Relaxed structures from a DFT study of the hcp Ru(0001) / 2 atomic planes of hcp Ti(0001) / hcp Ru(0001) junction

They can include metastable forms and reference structures, such as a clean host or a free molecule. Learned potentials proposed many of the starting structures, and made any amorphous part.

The stack (Ru160Ti26), relaxed in r2SCAN under constraints:
186
Lattice="10.7396 0 0 -5.3698 9.3007 0 0 0 37" pbc="T T F"
Ru 0 1.55 6.5
Ru 2.685 1.55 6.5
Ru 5.37 1.55 6.5
Ru 8.055 1.55 6.5
Ru -1.342 3.875 6.5
Ru 1.342 3.875 6.5
Ru 4.027 3.875 6.5
Ru 6.712 3.875 6.5
Ru -2.685 6.2 6.5
Ru 0 6.2 6.5
Ru 2.685 6.2 6.5
Ru 5.37 6.2 6.5
Ru -4.027 8.526 6.5
Ru -1.342 8.526 6.5
Ru 1.342 8.526 6.5
Ru 4.027 8.526 6.5
Ru 0 0 8.639
Ru 2.685 0 8.639
Ru 5.37 0 8.639
Ru 8.055 0 8.639
Ru -1.342 2.325 8.639
Ru 1.342 2.325 8.639
Ru 4.027 2.325 8.639
Ru 6.712 2.325 8.639
Ru -2.685 4.65 8.639
Ru 0 4.65 8.639
Ru 2.685 4.65 8.639
Ru 5.37 4.65 8.639
Ru -4.027 6.976 8.639
Ru -1.342 6.976 8.639
Ru 1.342 6.976 8.639
Ru 4.027 6.976 8.639
Ru -0.009 1.558 10.778
Ru 2.677 1.555 10.783
Ru 5.368 1.551 10.779
Ru 8.056 1.551 10.78
Ru -1.335 3.878 10.783
Ru 1.342 3.875 10.779
Ru 4.025 3.864 10.778
Ru 6.72 3.871 10.776
Ru -2.675 6.203 10.764
Ru 0.011 6.204 10.778
Ru 2.684 6.191 10.783
Ru 5.367 6.19 10.764
Ru -4.035 8.532 10.764
Ru -1.343 8.534 10.775
Ru 1.342 8.524 10.779
Ru 4.019 8.521 10.775
Ru 2.667 0.006 12.887
Ru 5.366 0.002 12.899
Ru 10.716 0.012 12.881
Ru -1.349 2.344 12.914
Ru 1.327 2.326 12.921
Ru 4.015 2.309 12.914
Ru 6.715 2.328 12.901
Ru 2.693 4.636 12.921
Ru 5.372 4.625 12.882
Ru -2.67 4.664 12.887
Ru 0.009 4.665 12.92
Ru -4.026 6.976 12.863
Ru -1.32 6.991 12.881
Ru 1.364 6.973 12.913
Ru 4.033 6.958 12.887
Ru 2.685 9.298 12.9
Ru 5.447 6.121 14.999
Ru -2.654 6.307 14.997
Ru -4.139 8.497 14.997
Ru 2.617 1.529 15.103
Ru 5.401 1.549 15.083
Ru 8.034 1.521 15.081
Ru -0.059 1.551 15.091
Ru 4.052 3.826 15.089
Ru -1.329 3.944 15.102
Ru 1.341 3.877 15.054
Ru 6.782 3.864 15.067
Ru 2.735 6.155 15.1
Ru 0.031 6.25 15.087
Ru 3.98 8.47 15.065
Ru -1.37 8.591 15.065
Ru 1.325 8.556 15.081
Ti 9.731 0.116 17.215
Ti 3.914 1.546 17.205
Ti 1.002 2.227 17.228
Ti 8.766 2.815 17.205
Ti 5.766 3.728 17.213
Ti 2.931 4.418 17.223
Ti 0.064 4.993 17.226
Ti -2.855 5.603 17.207
Ti 4.915 6.641 17.207
Ti 2.067 7.279 17.204
Ti -0.749 7.794 17.214
Ti -3.434 8.7 17.206
Ti 6.709 0.78 17.3
Ti 2.605 2.768 19.545
Ti -0.261 3.342 19.548
Ti 1.667 5.534 19.543
Ti 6.7 6.981 19.471
Ti 0.602 0.482 19.568
Ti 8.493 1.121 19.564
Ti 5.523 2.158 19.564
Ti 7.644 4.033 19.558
Ti 4.643 4.947 19.566
Ti -1.244 6.215 19.567
Ti 3.677 7.646 19.557
Ti 0.733 8.362 19.565
Ti -1.952 9.268 19.557
Ru 2.64 1.514 21.684
Ru -0.064 1.609 21.671
Ru 4 3.82 21.669
Ru -1.381 3.939 21.682
Ru 1.33 3.887 21.717
Ru 6.628 3.9 21.704
Ru -2.731 6.216 21.688
Ru 0.053 6.235 21.669
Ru 2.729 6.213 21.68
Ru 5.376 6.243 21.69
Ru -4.024 8.509 21.691
Ru -1.329 8.474 21.707
Ru 4.061 8.594 21.705
Ru 5.325 1.458 21.775
Ru 7.963 1.643 21.772
Ru 1.44 8.569 21.774
Ru 1.306 0.791 23.858
Ru 3.991 0.774 23.89
Ru 6.697 0.788 23.908
Ru 9.377 0.806 23.884
Ru -0.022 3.128 23.85
Ru 2.662 3.099 23.851
Ru 5.341 3.101 23.884
Ru 8.038 3.14 23.889
Ru 1.343 5.438 23.85
Ru 4.02 5.42 23.857
Ru 6.695 5.437 23.87
Ru -1.344 5.455 23.857
Ru -2.696 7.762 23.872
Ru 0.004 7.758 23.884
Ru 2.694 7.752 23.89
Ru 5.355 7.767 23.871
Ru -0.014 1.573 25.988
Ru 2.66 1.56 25.993
Ru 5.346 1.561 26.007
Ru 8.043 1.574 26.007
Ru -1.354 3.9 25.993
Ru 1.329 3.889 25.992
Ru 4.005 3.886 25.988
Ru 6.691 3.893 25.996
Ru -2.697 6.213 25.992
Ru -0.006 6.209 25.988
Ru 2.679 6.207 25.993
Ru 5.354 6.213 25.991
Ru -4.041 8.541 25.992
Ru -1.356 8.531 25.996
Ru 1.336 8.533 26.007
Ru 4.021 8.544 25.996
Ru 1.328 0.789 28.132
Ru 4.013 0.789 28.132
Ru 6.698 0.789 28.132
Ru 9.383 0.789 28.132
Ru -0.014 3.114 28.132
Ru 2.671 3.114 28.132
Ru 5.356 3.114 28.132
Ru 8.041 3.114 28.132
Ru -1.356 5.439 28.132
Ru 1.328 5.439 28.132
Ru 4.013 5.439 28.132
Ru 6.698 5.439 28.132
Ru -2.699 7.764 28.132
Ru -0.014 7.764 28.132
Ru 2.671 7.764 28.132
Ru 5.356 7.764 28.132
Ru -0.014 1.564 30.271
Ru 2.671 1.564 30.271
Ru 5.356 1.564 30.271
Ru 8.041 1.564 30.271
Ru -1.356 3.889 30.271
Ru 1.328 3.889 30.271
Ru 4.013 3.889 30.271
Ru 6.698 3.889 30.271
Ru -2.699 6.214 30.271
Ru -0.014 6.214 30.271
Ru 2.671 6.214 30.271
Ru 5.356 6.214 30.271
Ru -4.041 8.539 30.271
Ru -1.356 8.539 30.271
Ru 1.328 8.539 30.271
Ru 4.013 8.539 30.271

The stack (Ru160Ti26), relaxed in r2SCAN under constraints:
186
Lattice="10.7396 0 0 -5.3698 9.3007 0 0 0 37" pbc="T T F"
Ru 0 1.55 6.5
Ru 2.685 1.55 6.5
Ru 5.37 1.55 6.5
Ru 8.055 1.55 6.5
Ru -1.342 3.875 6.5
Ru 1.342 3.875 6.5
Ru 4.027 3.875 6.5
Ru 6.712 3.875 6.5
Ru -2.685 6.2 6.5
Ru 0 6.2 6.5
Ru 2.685 6.2 6.5
Ru 5.37 6.2 6.5
Ru -4.027 8.526 6.5
Ru -1.342 8.526 6.5
Ru 1.342 8.526 6.5
Ru 4.027 8.526 6.5
Ru 0 0 8.639
Ru 2.685 0 8.639
Ru 5.37 0 8.639
Ru 8.055 0 8.639
Ru -1.342 2.325 8.639
Ru 1.342 2.325 8.639
Ru 4.027 2.325 8.639
Ru 6.712 2.325 8.639
Ru -2.685 4.65 8.639
Ru 0 4.65 8.639
Ru 2.685 4.65 8.639
Ru 5.37 4.65 8.639
Ru -4.027 6.976 8.639
Ru -1.342 6.976 8.639
Ru 1.342 6.976 8.639
Ru 4.027 6.976 8.639
Ru -0.002 1.549 10.777
Ru 8.06 1.546 10.775
Ru 2.685 1.559 10.774
Ru 5.376 1.557 10.766
Ru -1.345 3.879 10.779
Ru 1.343 3.876 10.78
Ru 4.034 3.88 10.783
Ru 6.718 3.884 10.779
Ru -2.693 6.204 10.784
Ru -0.008 6.198 10.774
Ru 2.686 6.19 10.779
Ru 5.369 6.199 10.777
Ru -4.038 8.529 10.778
Ru -1.352 8.529 10.764
Ru 1.343 8.517 10.765
Ru 4.027 8.516 10.782
Ru 2.667 0.013 12.875
Ru 5.37 0.001 12.864
Ru 1.347 2.325 12.899
Ru 4.046 2.333 12.891
Ru 6.735 2.338 12.881
Ru 9.393 2.325 12.9
Ru 2.699 4.637 12.912
Ru 5.387 4.649 12.922
Ru -2.683 4.67 12.913
Ru -0.002 4.656 12.902
Ru -1.357 6.989 12.892
Ru 1.339 6.953 12.882
Ru 4.019 6.96 12.919
Ru 6.701 6.989 12.917
Ru 2.68 9.282 12.888
Ru 5.349 9.294 12.908
Ru 5.466 1.528 15.002
Ru 1.27 8.456 14.997
Ru -1.37 8.624 14.999
Ru 8.096 1.494 15.067
Ru 0.002 1.575 15.056
Ru 2.715 1.611 15.058
Ru -1.331 3.863 15.073
Ru 1.311 3.864 15.075
Ru 4.09 3.859 15.115
Ru 6.767 3.876 15.114
Ru 2.638 6.147 15.094
Ru -0.068 6.198 15.068
Ru 5.367 6.197 15.059
Ru -2.699 6.269 15.101
Ru 3.97 8.474 15.102
Ru -4.057 8.589 15.088
Ti 9.978 0.276 17.189
Ti 2.029 0.885 17.217
Ti 4.782 1.721 17.222
Ti 7.754 2.42 17.224
Ti -0.055 3.089 17.245
Ti 2.763 3.843 17.196
Ti 5.697 4.554 17.235
Ti -2.105 5.164 17.21
Ti 3.744 6.703 17.207
Ti -4.149 7.356 17.186
Ti -1.233 7.95 17.236
Ti 1.758 8.928 17.238
Ti 0.879 5.983 17.252
Ti 0.427 1.432 19.518
Ti 3.353 2.107 19.539
Ti 6.327 2.798 19.542
Ti -1.656 3.639 19.545
Ti 3.984 4.894 19.525
Ti 6.971 5.873 19.526
Ti 4.858 7.838 19.513
Ti 0.042 9.269 19.528
Ti 8.347 0.683 19.567
Ti 1.133 4.25 19.575
Ti -0.851 6.472 19.578
Ti 1.998 7.121 19.556
Ti -2.895 8.663 19.552
Ru 4.348 0.665 21.646
Ru 1.706 0.678 21.692
Ru 7.022 0.682 21.65
Ru 9.801 0.676 21.685
Ru 8.397 2.93 21.706
Ru 0.373 2.964 21.708
Ru 3.019 3.045 21.695
Ru -0.94 5.249 21.676
Ru 1.773 5.366 21.661
Ru -2.296 7.572 21.661
Ru 0.377 7.643 21.704
Ru 5.813 7.645 21.695
Ru 3.103 7.695 21.67
Ru 5.647 3.016 21.76
Ru 7.114 5.22 21.768
Ru 4.474 5.388 21.761
Ru -0.957 6.852 23.847
Ru 1.724 6.881 23.843
Ru -2.312 9.172 23.85
Ru 0.357 9.192 23.84
Ru -0.974 2.216 23.864
Ru 1.721 2.216 23.863
Ru 4.379 2.203 23.881
Ru 7.067 2.208 23.872
Ru -2.293 4.527 23.889
Ru 0.394 4.547 23.855
Ru 5.743 4.541 23.899
Ru 3.064 4.56 23.874
Ru -3.639 6.854 23.872
Ru 4.405 6.889 23.88
Ru -4.994 9.186 23.861
Ru 3.045 9.205 23.851
Ru 1.719 0.663 25.984
Ru 4.395 0.658 25.984
Ru 7.079 0.661 25.98
Ru 9.77 0.665 25.983
Ru 0.376 2.992 25.986
Ru 3.054 2.995 25.988
Ru 5.737 2.984 25.997
Ru 8.428 2.982 25.989
Ru -0.957 5.313 25.986
Ru 1.717 5.325 25.981
Ru 4.4 5.326 25.998
Ru 7.095 5.314 25.999
Ru -2.303 7.638 25.979
Ru 0.375 7.642 25.986
Ru 5.751 7.644 25.988
Ru 3.058 7.652 25.984
Ru -0.968 2.216 28.124
Ru 1.717 2.216 28.124
Ru 4.401 2.216 28.124
Ru 7.086 2.216 28.124
Ru -2.311 4.541 28.124
Ru 0.374 4.541 28.124
Ru 3.059 4.541 28.124
Ru 5.744 4.541 28.124
Ru -3.653 6.867 28.124
Ru -0.968 6.867 28.124
Ru 1.717 6.867 28.124
Ru 4.401 6.867 28.124
Ru -4.996 9.192 28.124
Ru -2.311 9.192 28.124
Ru 0.374 9.192 28.124
Ru 3.059 9.192 28.124
Ru 1.717 0.666 30.263
Ru 4.401 0.666 30.263
Ru 7.086 0.666 30.263
Ru 9.771 0.666 30.263
Ru 0.374 2.991 30.263
Ru 3.059 2.991 30.263
Ru 5.744 2.991 30.263
Ru 8.429 2.991 30.263
Ru -0.968 5.316 30.263
Ru 1.717 5.316 30.263
Ru 4.401 5.316 30.263
Ru 7.086 5.316 30.263
Ru -2.311 7.642 30.263
Ru 0.374 7.642 30.263
Ru 3.059 7.642 30.263
Ru 5.744 7.642 30.263

The stack (Ru160Ti26), relaxed in r2SCAN under constraints:
186
Lattice="10.7396 0 0 -5.3698 9.3007 0 0 0 37" pbc="T T F"
Ru 0 1.55 6.5
Ru 2.685 1.55 6.5
Ru 5.37 1.55 6.5
Ru 8.055 1.55 6.5
Ru -1.342 3.875 6.5
Ru 1.342 3.875 6.5
Ru 4.027 3.875 6.5
Ru 6.712 3.875 6.5
Ru -2.685 6.2 6.5
Ru 0 6.2 6.5
Ru 2.685 6.2 6.5
Ru 5.37 6.2 6.5
Ru -4.027 8.526 6.5
Ru -1.342 8.526 6.5
Ru 1.342 8.526 6.5
Ru 4.027 8.526 6.5
Ru 0 0 8.639
Ru 2.685 0 8.639
Ru 5.37 0 8.639
Ru 8.055 0 8.639
Ru -1.342 2.325 8.639
Ru 1.342 2.325 8.639
Ru 4.027 2.325 8.639
Ru 6.712 2.325 8.639
Ru -2.685 4.65 8.639
Ru 0 4.65 8.639
Ru 2.685 4.65 8.639
Ru 5.37 4.65 8.639
Ru -4.027 6.976 8.639
Ru -1.342 6.976 8.639
Ru 1.342 6.976 8.639
Ru 4.027 6.976 8.639
Ru 0.001 1.549 10.778
Ru 2.683 1.537 10.777
Ru 5.377 1.544 10.775
Ru 8.063 1.551 10.783
Ru -1.331 3.876 10.779
Ru 1.342 3.864 10.784
Ru 4.024 3.862 10.766
Ru 6.721 3.875 10.765
Ru -2.685 6.205 10.774
Ru 0 6.196 10.781
Ru 2.677 6.193 10.775
Ru 5.362 6.204 10.765
Ru -4.034 8.527 10.783
Ru -1.343 8.522 10.781
Ru 1.342 8.524 10.779
Ru 4.019 8.531 10.776
Ru 5.372 0 12.902
Ru 8.049 0.017 12.909
Ru -1.331 2.336 12.918
Ru 1.356 2.307 12.923
Ru 4.032 2.294 12.884
Ru 6.724 2.332 12.89
Ru 0.022 4.64 12.916
Ru 2.69 4.628 12.89
Ru 5.368 4.646 12.862
Ru -2.664 4.659 12.881
Ru -1.346 6.97 12.905
Ru 1.343 6.967 12.902
Ru 4.007 6.982 12.878
Ru 6.697 6.974 12.887
Ru -2.695 9.281 12.909
Ru 5.356 9.298 12.916
Ru 0.008 1.546 15.049
Ru 4.095 3.789 15.005
Ru 6.733 3.968 14.992
Ru 5.263 6.165 15.002
Ru 2.725 1.483 15.09
Ru 5.441 1.533 15.086
Ru 8.079 1.62 15.101
Ru 1.391 3.825 15.116
Ru -1.317 3.927 15.097
Ru 2.643 6.14 15.062
Ru -2.714 6.241 15.061
Ru -0.007 6.219 15.076
Ru -4.089 8.49 15.096
Ru -1.311 8.507 15.085
Ru 1.329 8.498 15.066
Ru 3.966 8.523 15.075
Ti 7.5 0.514 17.187
Ti 1.636 2.105 17.21
Ti -1.205 2.684 17.223
Ti 6.616 3.289 17.224
Ti 3.625 4.352 17.211
Ti 0.772 4.963 17.227
Ti 5.963 6.386 17.209
Ti 2.994 7.124 17.212
Ti -2.812 8.506 17.183
Ti 5.056 9.214 17.189
Ti 4.468 1.379 17.263
Ti -2.031 5.548 17.258
Ti 0.033 7.792 17.269
Ti 1.271 0.451 19.514
Ti 9.207 1.035 19.545
Ti 3.371 2.703 19.548
Ti 0.447 3.313 19.549
Ti 5.512 4.61 19.511
Ti 4.58 7.5 19.502
Ti 6.357 1.641 19.559
Ti 8.342 3.892 19.563
Ti 2.481 5.482 19.581
Ti -0.445 6.079 19.583
Ti -3.321 6.789 19.589
Ti 1.625 8.172 19.557
Ti -1.348 8.902 19.563
Ru 0.534 2.078 21.677
Ru 8.567 2.181 21.657
Ru 1.879 4.39 21.667
Ru -0.789 4.46 21.723
Ru 4.517 4.478 21.683
Ru 7.235 4.524 21.682
Ru -2.059 6.818 21.677
Ru 0.622 6.789 21.693
Ru 3.258 6.812 21.708
Ru 5.901 6.801 21.686
Ru -3.436 9.066 21.712
Ru 4.593 9.089 21.693
Ru 1.941 9.167 21.71
Ru 3.22 2.043 21.783
Ru 5.858 2.221 21.756
Ru -0.679 9.147 21.776
Ru 8.601 3.701 23.848
Ru 1.88 1.35 23.892
Ru 4.589 1.365 23.91
Ru 7.265 1.382 23.88
Ru 9.935 1.367 23.856
Ru 0.548 3.673 23.854
Ru 3.232 3.678 23.881
Ru 5.925 3.714 23.886
Ru -3.457 6.028 23.862
Ru -0.768 6.011 23.856
Ru 1.907 5.992 23.862
Ru 4.585 6.009 23.869
Ru -4.807 8.339 23.867
Ru -2.111 8.335 23.887
Ru 0.579 8.327 23.894
Ru 3.243 8.343 23.87
Ru 0.547 2.133 25.993
Ru 3.235 2.135 26.007
Ru 5.932 2.147 26.006
Ru 8.614 2.145 25.988
Ru -0.785 4.46 25.993
Ru 1.893 4.458 25.988
Ru 4.579 4.465 25.996
Ru 7.273 4.472 25.994
Ru -2.119 6.782 25.989
Ru 0.567 6.779 25.995
Ru 3.244 6.786 25.992
Ru 5.929 6.788 25.991
Ru -3.469 9.105 25.999
Ru -0.776 9.106 26.007
Ru 1.909 9.117 25.996
Ru 4.586 9.114 25.991
Ru -0.784 1.359 28.132
Ru 1.901 1.359 28.132
Ru 4.586 1.359 28.132
Ru 7.271 1.359 28.132
Ru -2.126 3.684 28.132
Ru 0.559 3.684 28.132
Ru 3.243 3.684 28.132
Ru 5.928 3.684 28.132
Ru -3.469 6.009 28.132
Ru -0.784 6.009 28.132
Ru 1.901 6.009 28.132
Ru 4.586 6.009 28.132
Ru -4.811 8.335 28.132
Ru -2.126 8.335 28.132
Ru 0.559 8.335 28.132
Ru 3.243 8.335 28.132
Ru 0.559 2.134 30.271
Ru 3.243 2.134 30.271
Ru 5.928 2.134 30.271
Ru 8.613 2.134 30.271
Ru -0.784 4.459 30.271
Ru 1.901 4.459 30.271
Ru 4.586 4.459 30.271
Ru 7.271 4.459 30.271
Ru -2.126 6.784 30.271
Ru 0.559 6.784 30.271
Ru 3.243 6.784 30.271
Ru 5.928 6.784 30.271
Ru -3.469 9.11 30.271
Ru -0.784 9.11 30.271
Ru 1.901 9.11 30.271
Ru 4.586 9.11 30.271

The stack (Ru160Ti26), relaxed in r2SCAN under constraints:
186
Lattice="10.7396 0 0 -5.3698 9.3007 0 0 0 37" pbc="T T F"
Ru 0 1.55 6.5
Ru 2.685 1.55 6.5
Ru 5.37 1.55 6.5
Ru 8.055 1.55 6.5
Ru -1.342 3.875 6.5
Ru 1.342 3.875 6.5
Ru 4.027 3.875 6.5
Ru 6.712 3.875 6.5
Ru -2.685 6.2 6.5
Ru 0 6.2 6.5
Ru 2.685 6.2 6.5
Ru 5.37 6.2 6.5
Ru -4.027 8.526 6.5
Ru -1.342 8.526 6.5
Ru 1.342 8.526 6.5
Ru 4.027 8.526 6.5
Ru 0 0 8.639
Ru 2.685 0 8.639
Ru 5.37 0 8.639
Ru 8.055 0 8.639
Ru -1.342 2.325 8.639
Ru 1.342 2.325 8.639
Ru 4.027 2.325 8.639
Ru 6.712 2.325 8.639
Ru -2.685 4.65 8.639
Ru 0 4.65 8.639
Ru 2.685 4.65 8.639
Ru 5.37 4.65 8.639
Ru -4.027 6.976 8.639
Ru -1.342 6.976 8.639
Ru 1.342 6.976 8.639
Ru 4.027 6.976 8.639
Ru 0.003 1.548 10.783
Ru 8.052 1.549 10.781
Ru 2.693 1.556 10.782
Ru 5.371 1.553 10.783
Ru -1.341 3.863 10.77
Ru 1.345 3.867 10.78
Ru 4.02 3.879 10.781
Ru 6.697 3.875 10.771
Ru -2.686 6.201 10.754
Ru 0.008 6.188 10.772
Ru 2.682 6.2 10.786
Ru 5.357 6.205 10.771
Ru -4.022 8.539 10.771
Ru -1.333 8.533 10.767
Ru 1.343 8.522 10.781
Ru 4.028 8.527 10.781
Ru 2.71 0.007 12.892
Ru 5.378 0.008 12.906
Ru -1.334 2.315 12.907
Ru 1.351 2.313 12.921
Ru 4.04 2.339 12.924
Ru 6.704 2.344 12.903
Ru -0.004 4.625 12.892
Ru 8.045 4.632 12.852
Ru 2.671 4.655 12.928
Ru 5.352 4.67 12.895
Ru -1.321 6.976 12.855
Ru 1.333 6.958 12.907
Ru 4.013 6.976 12.914
Ru 6.698 6.993 12.853
Ru -5.353 9.295 12.905
Ru 2.684 9.297 12.904
Ru -2.695 6.203 14.867
Ru 8.027 1.531 15.047
Ru 0.013 1.519 15.114
Ru 2.745 1.547 15.069
Ru 5.404 1.559 15.126
Ru -1.443 3.838 15.072
Ru 1.32 3.833 15.073
Ru 4.005 3.926 15.073
Ru 6.666 3.951 15.076
Ru -0.057 6.12 15.073
Ru 5.382 6.308 15.095
Ru -3.934 8.537 15.072
Ru -1.271 8.455 15.065
Ru 1.369 8.507 15.071
Ru 4.021 8.566 15.073
Ru 2.652 6.21 15.151
Ti 6.434 0.42 17.242
Ti 9.333 1.25 17.205
Ti 1.465 1.9 17.212
Ti 4.384 2.573 17.182
Ti 7.302 3.191 17.223
Ti -0.464 4.079 17.199
Ti 2.341 4.739 17.225
Ti 5.209 5.324 17.243
Ti -2.606 6.165 17.176
Ti 0.347 6.966 17.228
Ti -4.812 8.355 17.235
Ti 3.205 7.602 17.251
Ti -1.915 9.121 17.255
Ti -0.13 2.402 19.535
Ti 2.843 3.003 19.517
Ti 5.73 3.767 19.54
Ti -2.282 4.512 19.522
Ti 0.582 5.152 19.541
Ti 6.459 6.793 19.529
Ti -1.416 7.376 19.547
Ti 1.912 0.246 19.592
Ti 4.826 0.922 19.564
Ti 7.696 1.579 19.564
Ti 3.55 5.971 19.596
Ti 1.384 8.042 19.574
Ti 4.36 8.939 19.552
Ru 0.861 1.24 21.649
Ru -1.758 5.896 21.62
Ru 3.521 1.257 21.705
Ru 6.256 1.285 21.661
Ru 8.976 1.272 21.723
Ru 7.614 3.542 21.705
Ru -0.479 3.6 21.702
Ru 2.16 3.646 21.705
Ru 4.829 3.566 21.696
Ru 6.249 5.799 21.673
Ru 0.946 5.984 21.707
Ru 4.966 8.147 21.695
Ru -3.111 8.18 21.702
Ru -0.423 8.275 21.697
Ru 2.338 8.264 21.707
Ru 3.583 5.896 21.905
Ru 2.223 0.464 23.848
Ru -1.777 7.45 23.848
Ru 4.913 0.491 23.853
Ru 7.598 0.488 23.868
Ru 10.299 0.458 23.87
Ru 0.884 2.794 23.867
Ru 3.553 2.797 23.881
Ru 6.246 2.809 23.868
Ru 8.949 2.806 23.87
Ru -0.441 5.146 23.867
Ru 2.213 5.126 23.92
Ru 4.935 5.111 23.919
Ru 7.619 5.129 23.858
Ru 6.281 7.434 23.878
Ru 0.897 7.478 23.883
Ru 3.588 7.47 23.921
Ru 0.892 1.249 25.991
Ru 3.571 1.247 25.992
Ru 6.261 1.255 25.991
Ru 8.951 1.253 25.994
Ru -0.45 3.582 25.993
Ru 2.226 3.57 26.006
Ru 4.915 3.565 26.002
Ru 7.605 3.577 25.993
Ru -1.789 5.904 25.988
Ru 0.885 5.915 26.003
Ru 3.579 5.902 26.02
Ru 6.276 5.898 26.002
Ru -3.127 8.225 25.994
Ru -0.451 8.238 25.994
Ru 2.234 8.24 26.005
Ru 4.936 8.228 26.003
Ru 2.236 0.477 28.135
Ru 4.92 0.477 28.135
Ru 7.605 0.477 28.135
Ru 10.29 0.477 28.135
Ru 0.893 2.802 28.135
Ru 3.578 2.802 28.135
Ru 6.263 2.802 28.135
Ru 8.948 2.802 28.135
Ru -0.449 5.128 28.135
Ru 2.236 5.128 28.135
Ru 4.92 5.128 28.135
Ru 7.605 5.128 28.135
Ru -1.792 7.453 28.135
Ru 0.893 7.453 28.135
Ru 3.578 7.453 28.135
Ru 6.263 7.453 28.135
Ru 0.893 1.252 30.274
Ru 3.578 1.252 30.274
Ru 6.263 1.252 30.274
Ru 8.948 1.252 30.274
Ru -0.449 3.578 30.274
Ru 2.236 3.578 30.274
Ru 4.92 3.578 30.274
Ru 7.605 3.578 30.274
Ru -1.792 5.903 30.274
Ru 0.893 5.903 30.274
Ru 3.578 5.903 30.274
Ru 6.263 5.903 30.274
Ru -3.134 8.228 30.274
Ru -0.449 8.228 30.274
Ru 2.236 8.228 30.274
Ru 4.92 8.228 30.274
